Relaxed structures: amorphous Ta62Al27Ba11 oxide

A learned potential made each cell by melting and quenching, and DFT then relaxed it at 0 K.

A cell of the glass, with its volume free (Al9Ba4O70Ta21), relaxed in r2SCAN+rVV10:
104
Lattice="11.3461 0 0 0 11.3461 0 0 0 11.3461" pbc="T T T"
O 1.499 3.331 0.217
O 5.723 5.261 0.174
Ta 9 3.996 0.581
Al 9.29 9.806 0.667
Ta 9.13 7.015 0.784
O 4.365 10.459 0.779
O 8.172 2.318 0.891
O 5.14 7.908 1.041
O 8.569 0.049 1.094
Al 4.604 0.761 1.509
O 0.565 1.32 1.531
O 8.213 5.436 1.548
Ta 4.489 5.952 1.451
O 10.769 6.775 1.603
O 8.391 8.552 1.618
O 10.418 3.609 1.66
Ta 3.216 9.015 1.654
O 10.673 9.963 1.696
Al 0.756 3.105 1.803
O 3.701 4.225 1.828
O 2.671 7.081 1.793
O 1.783 10.034 1.895
O 6.146 1.232 2.055
Al 0.989 6.528 2.326
O 1.224 4.82 2.511
Ta 0.17 11.27 2.653
Ta 7.91 1.077 2.753
O 3.622 0.703 2.958
O 5.416 6.078 2.985
O 3.914 9.401 3.364
O 10.012 0.689 3.511
O 1.533 2.676 3.506
Ta 2.884 3.977 3.517
Ba 6.49 8.712 3.465
O 8.183 2.665 3.706
O 0.763 7.489 3.757
O 7.445 11.1 3.939
O 1.251 10.882 4.276
Ta 3.111 11.048 4.448
O 4.34 3.263 4.504
O 2.767 5.502 4.624
Ba 10.493 3.458 4.806
Ba 6.738 4.343 4.917
O 8.05 8.424 5.372
O 10.015 6.288 5.496
O 3.138 1.128 5.611
Ta 0.421 7.388 5.555
O 4.238 10.165 5.884
Al 4.051 2.49 6.077
Ba 8.939 10.929 6.087
O 1.926 8.39 6.191
O 4.831 5.736 6.347
O 10.594 8.68 6.297
O 1.023 5.812 6.492
Ta 2.935 5.48 6.576
Ta 8.902 7.398 6.613
O 8.685 3.493 6.745
O 5.574 2.209 6.842
O 3.018 3.684 6.888
O 7.531 6.117 6.931
O 10.826 1.849 7.144
O 5.703 8.232 7.266
O 1.518 11.153 7.273
Al 5.925 6.536 7.412
O 6.519 11.022 7.397
Al 1.72 9.459 7.544
Ta 5.026 9.908 7.544
O 8.534 8.909 7.991
Ta 9.565 2.921 8.234
O 2.961 6.645 8.154
O 10.653 10.622 8.294
O 8.207 1.354 8.412
O 10.09 7.067 8.429
Ta 0.513 0.853 8.459
Ta 6.27 1.448 8.469
O 3.243 9.516 8.517
O 10.737 4.321 8.559
O 4.571 0.314 8.844
O 1.622 2.427 8.784
O 0.843 8.629 8.879
O 5.689 6.108 9.096
Ta 10.05 9.031 9.073
O 6.124 3.167 9.252
Al 10.759 5.802 9.429
Ta 2.281 7.423 9.718
O 10.436 1.392 9.754
O 5.331 9.245 9.799
O 3.7 3.928 9.947
Al 5.329 4.55 9.922
O 1.948 0.266 10.016
O 8.767 3.145 10.115
O 0.952 6.263 10.192
O 6.748 0.769 10.338
O 9.11 10.449 10.319
Ta 3.588 10.707 10.273
Ta 2.597 2.53 10.379
Ta 5.714 7.564 10.532
Ta 8.554 1.042 10.651
O 3.773 6.698 10.719
O 9.662 5.505 10.79
O 7.504 7.386 10.803
O 10.032 8.314 10.909
O 2.7 9.033 10.93
O 3.865 1.324 11.308

A cell of the glass, with its volume free (Al9Ba3O69Ta21), relaxed in r2SCAN+rVV10:
102
Lattice="11.3761 0 0 0 11.3761 0 0 0 11.3761" pbc="T T T"
O 10.377 9.985 0.031
O 1.728 9.021 0.076
O 2.251 0.341 0.202
Ba 3.296 4.64 0.241
O 7.618 0.302 0.408
O 4.388 7.612 0.457
Ta 5.928 1.751 0.578
Ta 11.128 3.372 0.592
O 4.318 2.496 0.816
Al 2.928 8.282 1.13
O 6.784 8.966 1.062
O 1.375 3.035 1.475
O 7.003 2.989 1.512
O 2.179 6.809 1.752
O 11.016 8.227 1.808
Al 10.49 9.934 1.8
O 5.541 0.217 1.869
O 11.108 5.199 1.852
Ta 7.227 10.621 1.876
Ta 2.207 11.16 1.927
O 9.886 2.73 2.022
O 3.172 9.591 2.278
O 0.446 10.883 2.385
Ta 0.478 6.722 2.523
O 9.038 10.296 2.651
Ta 8.305 2.875 2.922
Al 2.054 2.764 3.038
O 7.763 0.986 3.093
O 2.781 1.151 3.081
O 3.18 4.073 3.154
O 8.209 4.696 3.453
O 5.685 5.669 3.608
O 6.912 10.208 4
O 5.522 2.914 4.237
O 7.856 7.43 4.247
O 0.621 7.014 4.333
O 0.902 2.752 4.377
Ta 4.486 4.403 4.468
Ta 8.597 0.176 4.718
Ta 7.239 5.721 4.708
Ba 4.896 0.537 4.765
O 8.754 2.416 4.782
O 5.226 8.358 4.912
O 3.322 6.121 5.071
O 10.482 0.485 5.175
Ta 6.997 8.836 5.337
O 1.823 0.214 5.715
Al 3.945 7.601 5.732
O 8.879 9.684 5.677
Ta 0.382 1.753 5.82
O 7.372 0.577 5.917
O 5.959 4.929 6.021
Al 0.768 7.622 5.969
O 3.448 3.907 6.143
O 8.708 4.936 6.064
O 2.465 8.45 6.107
Al 8.828 3.153 6.411
O 10.354 7.331 6.355
O 0.353 9.381 6.471
O 7.191 6.941 6.576
Al 2.863 5.508 6.724
O 10.516 2.779 6.79
O 1.247 6.227 7.047
O 6.478 9.46 7.026
Ta 2.129 10.277 6.961
O 4.032 10.323 7.137
O 1.713 2.207 7.211
Ta 9.02 6.478 7.294
O 4.289 6.641 7.283
O 4.752 1.723 7.425
Ta 9.984 9.458 7.361
O 7.752 2.828 7.714
Ta 3.313 2.843 7.923
O 9.822 11.134 7.904
Ta 5.862 5.673 7.965
O 8.8 8.161 8.24
Al 6.257 2.209 8.363
O 5.196 3.999 8.43
O 2.586 4.707 8.444
O 6.726 0.408 8.517
Ta 5.542 10.42 8.478
O 10.267 5.64 8.634
O 1.822 10.991 8.647
O 7.765 5.602 8.748
O 11.195 8.971 8.938
Ta 0.867 5.539 8.972
O 2.979 2.164 9.623
O 5.482 6.507 9.637
Ba 9.016 1.248 9.748
O 6.208 9.109 9.733
O 4.327 11.058 9.788
Al 2.76 0.435 9.935
O 1.367 6.978 9.894
O 6.295 2.254 10.174
Ta 8.923 5.794 10.373
O 0.676 4.411 10.472
Ta 0.037 8.587 10.707
O 10.205 7.052 10.883
O 11.053 1.865 11.029
Ta 6.053 7.797 11.041
O 9.357 4.187 11.085
O 7.483 6.51 11.346

A cell of the glass, with its volume free (Al9Ba4O70Ta21), relaxed in r2SCAN+rVV10:
104
Lattice="11.305 0 0 0 11.305 0 0 0 11.305" pbc="T T T"
Ta 7.967 3.012 0.279
O 0.398 5.012 0.529
O 5.536 5.695 0.472
O 9.247 9.531 0.481
O 4.175 10.061 0.676
O 7.113 10.683 0.928
Ta 11.156 9.381 0.99
O 9.39 3.947 1.087
Ta 3.227 8.557 1.343
O 7.759 6.415 1.406
O 0.705 2.338 1.489
O 6.534 3.411 1.497
O 1.769 6.988 1.738
O 1.647 9.645 1.765
Ba 5.328 1.044 1.88
Ta 11.019 3.789 1.949
O 8.519 1.433 1.997
O 10.822 7.961 2.211
Ta 8.584 10.712 2.151
O 10.519 10.802 2.195
Ta 6.431 5.268 2.402
O 4.41 7.765 2.459
O 0.527 4.915 3.236
O 8.458 9.112 3.289
Ba 1.298 0.68 3.35
O 4.818 4.828 3.445
Ta 0.522 6.811 3.361
O 9.925 3.248 3.543
O 7.774 4.636 3.474
O 3.722 11.209 3.497
O 6.582 6.929 3.551
Al 8.865 1.76 3.789
O 7.856 0.09 3.883
O 9.762 6.381 3.93
Al 8.279 7.422 3.865
O 2.451 6.209 3.985
Al 5.122 7.88 4.078
O 5.886 9.51 4.154
Al 9.331 4.699 4.46
O 10.233 0.95 4.601
O 3.52 8.803 4.647
O 0.803 7.946 4.819
Ta 3.672 5.3 4.926
O 7.836 2.346 5.124
Ta 4.634 10.765 5.07
O 5.087 1.311 5.159
O 2.954 3.387 5.348
Ta 7.738 9.886 5.264
O 4.741 6.731 5.489
O 7.932 8.052 5.525
O 0.79 10.457 5.563
O 10.742 4.522 5.781
Ta 2.076 9.068 5.802
O 8.268 4.795 5.993
O 0.792 1.911 6.061
Al 4.242 2.464 6.152
O 9.285 10.434 6.212
Ta 10.779 0.396 6.298
O 5.394 3.841 6.302
O 6.301 10.373 6.396
O 3.325 10.517 6.424
Ta 7.161 3.237 6.548
O 2.145 5.473 6.523
Ta 1.285 3.628 6.699
Ta 9.733 4.735 7.419
O 2.168 8.138 7.408
O 9.66 1.356 7.58
O 4.157 1.627 7.675
O 6.784 1.713 7.828
O 9.933 6.442 7.954
Al 2.251 6.462 7.968
O 0.62 0.107 8.1
O 2.319 3.279 8.109
O 8.325 3.58 8.139
Ba 5.434 8.409 8.132
O 11.179 3.793 8.165
O 10.913 8.822 8.548
O 3.804 6.24 8.687
Ta 8.415 1.326 8.989
Ta 5.151 1.565 9.21
Ta 0.86 9.997 9.241
O 6.28 6.18 9.315
O 1.019 6.323 9.266
Al 10.693 7.278 9.352
O 5.36 10.917 9.409
O 2.723 9.836 9.532
O 8.296 10.847 9.451
O 5.035 3.514 9.576
Ba 1.043 2.311 10.111
Ta 4.735 5.27 10.071
O 6.874 1.774 10.397
O 9.402 2.085 10.399
O 9.322 6.839 10.386
Al 3.919 10.73 10.402
O 6.973 8.364 10.455
O 3.752 1.201 10.565
O 7.711 4.513 10.583
Ta 7.559 6.535 10.834
Al 7.774 9.85 10.806
O 2.925 4.914 10.893
O 0.409 8.067 10.886
O 0.314 10.779 10.852
O 3.235 7.535 11.078
Ta 1.648 6.264 11.185

A cell of the glass, with its volume free (Al9Ba4O70Ta21), relaxed in r2SCAN+rVV10:
104
Lattice="11.2895 0 0 0 11.2895 0 0 0 11.2895" pbc="T T T"
O 10.582 11.242 0.02
O 4.201 1.777 0.112
O 10.35 5.28 0.26
O 4.821 10.429 0.34
O 8.324 3.35 0.468
Al 8.897 10.938 0.455
O 5.501 4.247 0.687
O 0.326 8.697 0.891
Al 3.899 9.196 1.147
O 6.406 1.322 1.261
Ta 4.998 2.691 1.535
Ta 7.259 4.738 1.509
O 0.37 3.496 1.656
Ba 8.926 7.657 1.657
O 2.437 9.679 2.022
Al 10.708 4.986 2.072
O 8.333 10.999 2.132
O 6.513 6.337 2.219
O 0.059 6.589 2.331
O 5.065 8.588 2.33
O 0.883 0.907 2.382
O 2.913 7.126 2.42
O 8.904 5.142 2.458
O 9.399 2.037 2.636
Ta 1.29 7.961 2.62
O 6.74 3.173 2.771
O 3.687 2.656 2.868
Ta 7.606 1.3 2.959
Ta 11.182 2.367 3.075
O 4.482 5.066 3.102
Al 1.7 10.841 3.114
Ta 4.841 6.951 3.225
O 5.989 0.296 3.658
O 0.515 9.662 3.743
O 10.853 4.265 3.932
O 3.044 0.054 4.075
O 2.033 4.618 4.218
O 9.539 7.98 4.273
Ta 3.784 3.925 4.475
O 6.237 7.079 4.637
O 1.132 7.482 4.571
O 8.192 1.343 4.777
O 0.633 2.148 4.832
O 3.753 7.181 4.9
Ba 7.433 9.561 4.885
Ta 4.595 0.526 4.974
O 4.716 2.31 5.144
Ba 8.585 5.601 5.242
Ta 10.885 8.647 5.331
Ta 0.777 3.944 5.589
O 4.961 4.895 5.692
Al 2.277 7.153 5.988
O 9.769 10.073 5.98
O 6.022 0.018 6.241
Al 8.662 2.273 6.171
O 2.691 3.466 6.157
O 9.934 3.627 6.301
Ta 5.254 6.687 6.345
O 5.411 8.649 6.514
O 1.136 5.747 6.582
O 3.586 10.972 6.616
O 10.426 7.384 6.743
O 7.272 3.107 6.769
O 1.527 8.672 6.794
O 0.548 11.159 7.03
O 6.908 6.407 7.276
O 3.601 6.826 7.341
O 9.542 1.439 7.447
O 0.783 2.989 7.426
Al 10.128 11.071 7.409
Ta 5.366 10.197 7.638
O 4.605 2.487 7.802
Ta 2.054 10.424 7.755
Ta 2.704 2.671 8.027
Al 10.432 3.049 7.994
Ta 0.136 6.57 8.245
O 7.104 9.908 8.182
Ta 6.23 3.243 8.352
O 3.659 9.252 8.519
O 2.335 0.925 8.645
O 10.529 5.006 8.631
O 5.484 4.861 8.874
O 9.804 10.175 8.864
O 8.003 4.51 8.981
O 5.008 0.093 9.095
O 1.834 6.633 9.163
Ta 6.95 6.237 9.299
O 7.954 7.773 9.347
Ta 3.473 7.579 9.389
O 2.504 3.591 9.524
O 10.799 7.792 9.531
Al 8.243 9.538 9.471
O 1.308 9.967 9.53
O 5.306 7.195 9.643
O 6.538 2.149 9.806
O 10.293 2.758 9.754
Ta 9.31 4.22 10.45
Ta 11.07 9.462 10.554
O 7.519 11.007 10.604
Ta 5.721 0.516 10.766
Ba 1.34 1.739 11.093
O 7.666 5.77 11.146
O 3.29 8.164 11.125
O 9.095 9.255 11.114

A cell of the glass, with its volume free (Al9Ba4O70Ta21), relaxed in r2SCAN+rVV10:
104
Lattice="11.224 0 0 0 11.224 0 0 0 11.224" pbc="T T T"
O 1.788 8.967 0.045
Ta 1.482 6.848 0.1
Ta 1.563 1.801 0.164
O 9.143 3.389 0.154
O 0.659 5.24 0.221
O 5.584 2.333 0.491
Ta 7.982 4.913 0.528
Al 10.711 3.954 0.676
O 0.723 0.274 0.753
Ta 8.583 10.06 1.041
O 8.45 0.643 1.106
O 6.191 5.382 1.082
O 2.985 2.237 1.27
O 0.076 7.681 1.272
O 2.816 6.594 1.428
Ta 0.495 9.707 1.395
O 9.725 5.313 1.608
O 0.539 2.964 1.733
O 4.368 10.946 1.884
Ta 4.755 1.837 1.986
O 7.495 3.628 2.086
O 7.265 9.463 2.22
O 10.082 9.705 2.376
Al 10.497 6.614 2.477
O 1.814 9.944 2.71
O 6.348 1.037 2.821
Al 6.086 4.782 2.769
Ta 8.118 2.044 3.083
O 5.055 3.312 3.1
O 2.219 4.339 3.227
Ta 2.883 6.1 3.288
O 9.87 2.847 3.402
O 0.8 6.474 3.371
Ta 3.648 10.278 3.433
Al 6.842 10.666 3.41
O 4.656 5.702 3.514
Ta 0.698 3.12 3.682
O 8.391 0.229 3.789
O 7.258 5.689 3.839
O 3.418 8.247 3.818
O 0.712 1.199 3.936
O 3.399 0.867 3.994
O 9.74 6.933 4.056
O 5.485 10.169 4.444
O 7.625 2.89 4.63
O 10.989 4.473 4.841
Al 9.312 3.536 5.084
Ba 9.908 9.954 5.137
O 1.916 2.877 5.247
O 7.481 8.424 5.199
O 2.415 6.347 5.267
Ta 0.191 6.522 5.282
Ta 7.947 6.596 5.283
O 0.83 8.307 5.401
O 2.707 10.206 5.439
Ta 1.939 0.971 5.453
Ta 2.857 8.3 5.707
O 9.793 2.019 5.822
Ba 4.485 3.907 5.817
O 8.722 4.788 6.202
O 9.84 7.124 6.413
O 4.653 8.242 6.383
Ta 6.329 9.782 6.383
O 7.762 10.842 6.436
O 0.473 0.357 6.539
O 6.588 6.222 6.536
O 3.102 1.491 6.962
O 0.737 6.128 7.213
O 5.115 10.941 7.31
Ta 10.363 1.558 7.496
O 6.312 3.77 7.646
O 4.09 5.906 7.639
Al 5.437 7.082 7.603
O 2.367 8.028 7.633
O 0.475 2.741 7.852
O 6.704 8.615 7.872
Ta 7.93 4.407 8.04
O 8.912 2.783 8.19
Al 2.455 6.194 8.201
Ta 10.361 6.742 8.315
O 8.389 6.364 8.448
Ta 3.908 0.701 8.471
O 9.683 0.232 8.736
O 9.414 8.511 8.793
O 0.735 9.989 8.864
O 2.141 4.691 9.048
O 10.358 4.98 8.987
O 5.081 1.862 9.125
Al 0.597 3.963 9.062
Ta 2.197 8.979 9.334
O 3.626 10.133 9.304
O 5.92 6.933 9.392
Al 10.276 9.95 9.365
O 0.413 7.384 9.601
Ta 7.571 7.835 9.608
O 2.477 1.27 9.854
O 2.839 7.088 9.887
Ba 7.518 1.501 10.017
O 7.375 4.422 9.967
Ba 4.702 4.531 10.102
O 0.332 2.96 10.5
O 7.63 9.527 10.628
O 8.235 6.795 11.073
O 10.249 9.791 11.111

A cell of the glass, with its volume free (Al10Ba3O68Ta20), relaxed in r2SCAN+rVV10:
101
Lattice="11.2602 0 0 0 11.2602 0 0 0 11.2602" pbc="T T T"
O 1.143 2.999 0.045
O 10.13 7.734 0.079
Al 8.848 8.966 0.15
Ta 5.374 2.043 0.347
O 9.204 3.06 0.357
O 3.658 7.356 0.412
O 1.469 9.003 0.375
Ba 8.02 5.444 0.627
O 5.356 9.599 0.763
O 1.01 6.549 0.895
O 3.818 1.291 1.097
Al 2.573 2.719 1.07
O 7.604 8.231 1.137
O 6.92 1.372 1.18
O 5.706 3.748 1.157
O 9.923 9.922 1.151
Ta 0.143 8.457 1.501
Al 8.477 2.141 1.601
O 3.021 4.396 1.662
O 9.634 1.132 2.407
Ta 1.96 5.688 2.39
Ta 6.509 9.143 2.393
O 9.469 5.973 2.553
O 1.928 2.135 2.678
O 0.564 10.21 2.667
O 7.854 3.383 2.791
Ba 3.135 10.629 2.76
O 4.968 8.247 2.925
Ta 10.011 10.698 3.004
Ta 6.075 3.769 3.07
O 1.127 7.602 3.082
O 5.705 10.809 3.105
O 5.787 5.583 3.198
O 10.039 8.594 3.242
O 8.016 10.351 3.226
O 0.934 4.523 3.367
O 4.959 2.319 3.571
O 3.11 6.381 3.783
Al 4.794 6.84 3.902
O 7.426 7.912 3.855
Ta 9.361 7.017 3.997
Ta 1.399 2.802 4.33
O 10.997 2.065 4.534
Ta 6.766 11.24 4.653
O 7.968 1.398 5.021
O 10.855 6.316 5.019
Ta 1.692 7.663 5.006
O 2.881 9.025 5.029
O 10.079 10.865 5.02
O 3.211 3.878 5.076
O 6.148 3.762 5.245
O 8.062 6.03 5.238
O 2.564 1.467 5.325
O 5.084 0.471 5.433
Al 9.555 1.999 5.54
Ta 4.323 2.269 5.453
O 5.358 7.238 5.503
O 6.864 9.728 5.702
O 9.282 3.825 5.79
Ta 7.109 7.744 5.872
O 9.115 8.305 5.912
O 0.85 4.012 6.033
O 0.503 8.614 6.147
Al 10.662 4.981 6.158
Ta 7.504 4.438 6.336
O 2.287 6.456 6.303
Al 2.422 4.745 6.423
Ta 10.314 9.762 6.522
O 10.033 1.621 7.156
O 4.859 2.337 7.225
O 6.887 5.992 7.329
Ba 3.063 10.403 7.465
O 0.388 10.777 7.649
O 10.24 5.681 7.707
O 6.983 0.54 7.793
O 6.977 8.398 7.784
O 7.378 3.397 7.859
O 2.985 4.11 7.907
O 9.076 9.978 7.923
Al 6.284 2.075 8.202
Ta 0.08 1.304 8.463
Ta 7.274 10.176 8.625
O 2.039 1.526 8.71
Al 6.989 6.945 8.769
O 0.277 3.296 8.952
O 5.413 9.844 9.226
O 0.567 7.561 9.321
Ta 10.329 6.406 9.426
Ta 2.228 3.409 9.457
O 3.189 8.459 9.456
O 8.496 6.886 9.579
O 5.9 1.881 9.858
O 2.176 5.428 9.978
O 10.526 1.251 10.084
O 5.886 7.072 10.076
O 7.973 10.002 10.324
O 10.419 4.957 10.51
Ta 2.076 7.196 10.514
Ta 4.8 8.512 10.578
O 3.617 3.058 10.701
Al 10.702 3.081 10.692
